Tetragonal Fr2GeCl4 from first principles

Fr2GeCl4 was modelled from Fr2PbCl4 (I4/mmm; itself a constructed crystal) by replacing Pb by Ge.

How was it computed?
The geometry is from HSE06 (our DFT code, 480 eV cutoff) under symmetry constraints. Values from r2SCAN (our DFT code), r2SCAN+SOC (our DFT code) and BLYP+SOC (our DFT code) follow a separate relaxation.

Computing times, on virtual CPUs of a shared Intel Xeon server
Method | k-points | One run
HSE06 (our DFT code) | 4×4×4 | 1.7 min on 2 CPUs
r2SCAN (our DFT code) | 4×4×4 | 55 s on 1 CPU
BLYP+SOC (our DFT code) | 4×4×4 | 74 s on 1 CPU
r2SCAN+SOC (our DFT code) | 4×4×4 | 85 s on 1 CPU
rMS-RPBEl (VASP) | 4×4×4 | not given
HISS (our DFT code) | 3×3×3 | 1.7 min on 1 CPU
One run is the wall time to compute the 7-atom cell from scratch, at fixed geometry with those k-points, plus any analysis of its bands, orbitals and charges, which differs between methods. Semilocal runs correct the energies, forces and stresses of HISS (our DFT code) for a coarse k-mesh, and a single run's time leaves them out.

Where are the atoms?
The crystal is tetragonal (I4/mmm). Its primitive cell in POSCAR format:
Fr2GeCl4
1.0
-5.3489 0 0
0 5.3489 0
2.6745 -2.6745 -8.8016
Cl Ge Fr
4 1 2
Direct
0 0.5 0
0.5 0 0
0.8482 0.8482 0.6965
0.1518 0.1518 0.3035
0 0 0
0.6435 0.6435 0.2869
0.3565 0.3565 0.7131

Ge has 6 Cl at 2.67 Å.

What is known of its stability?
At 0 K, HSE06 finds it unstable, with imaginary vibration at the zone centre (down to 156i cm⁻¹).

What does the calculation predict?
Property | HSE06 | r2SCAN | r2SCAN+SOC | BLYP+SOC
Band gap (eV) | 2.40 | 1.84 | 1.78 | 2.02
Formation energy (eV/atom) | −1.545 | −1.683 | −1.682 | −1.533
Volume per atom (Å³) | 35.97 | 35.42 | 35.38 | 39.30
Harmonic-mean electron mass (m_e) | n/a | 0.282 | 0.265 | n/a
Harmonic-mean hole mass (m_e) | n/a | 0.24 | 0.24 | n/a
Highest TO phonon at Γ (cm⁻¹) | 183 | 184 | n/a | 164

In HSE06 the gap is direct.